Relaxed crystal structures

Ba2Cd2P (R-3m), relaxed in r2SCAN:
{"group": "R-3m", "cell": {"a": 5.067, "c": 22.6}, "sites": [["P", "3a", 0, 0, 0], ["Ba", "6c", 0, 0, 0.3985], ["Cd", "6c", 0, 0, 0.1609]]}

Ba2Cd3P (P-3m1), relaxed in r2SCAN:
{"group": "P-3m1", "cell": {"a": 4.865, "c": 10.008}, "sites": [["Cd", "1a", 0, 0, 0], ["Cd", "2d", "1/3", "2/3", 0.956], ["Ba", "2d", "1/3", "2/3", 0.3371], ["P", "1b", 0, 0, 0.5]]}

Ba2Cd3P (R32), relaxed in r2SCAN:
{"group": "R32", "cell": {"a": 4.902, "c": 30.8}, "sites": [["P", "3a", 0, 0, 0], ["Ba", "6c", 0, 0, 0.3858], ["Cd", "9e", 0.3366, 0, 0.5]]}

Sr2Cd3P (P-3m1), relaxed in r2SCAN:
{"group": "P-3m1", "cell": {"a": 4.782, "c": 9.2}, "sites": [["Cd", "1a", 0, 0, 0], ["Cd", "2d", "1/3", "2/3", 0.9435], ["Sr", "2d", "1/3", "2/3", 0.3423], ["P", "1b", 0, 0, 0.5]]}

K5CdP2 (P-3m1), relaxed in r2SCAN:
{"group": "P-3m1", "cell": {"a": 5.731, "c": 11.454}, "sites": [["Cd", "1a", 0, 0, 0], ["P", "2c", 0, 0, 0.2099], ["K", "2d", "1/3", "2/3", 0.1491], ["K", "2d", "1/3", "2/3", 0.7203], ["K", "1b", 0, 0, 0.5]]}

K5CdP (P-6m2), relaxed in r2SCAN:
{"group": "P-6m2", "cell": {"a": 4.486, "c": 21.213}, "sites": [["Cd", "1a", 0, 0, 0], ["P", "1c", "1/3", "2/3", 0], ["K", "2i", "2/3", "1/3", 0.1164], ["K", "2g", 0, 0, 0.3092], ["K", "1d", "1/3", "2/3", 0.5]]}

Rb6CdP (P3m1), relaxed in r2SCAN:
{"group": "P3m1", "cell": {"a": 4.643, "c": 27.197}, "sites": [["Cd", "1a", 0, 0, 0], ["P", "1b", "1/3", "2/3", -0.0001], ["Rb", "1c", "2/3", "1/3", 0.0939], ["Rb", "1a", 0, 0, 0.2584], ["Rb", "1b", "1/3", "2/3", 0.4196], ["Rb", "1a", 0, 0, 0.5808], ["Rb", "1b", "1/3", "2/3", 0.742], ["Rb", "1c", "2/3", "1/3", 0.9061]]}
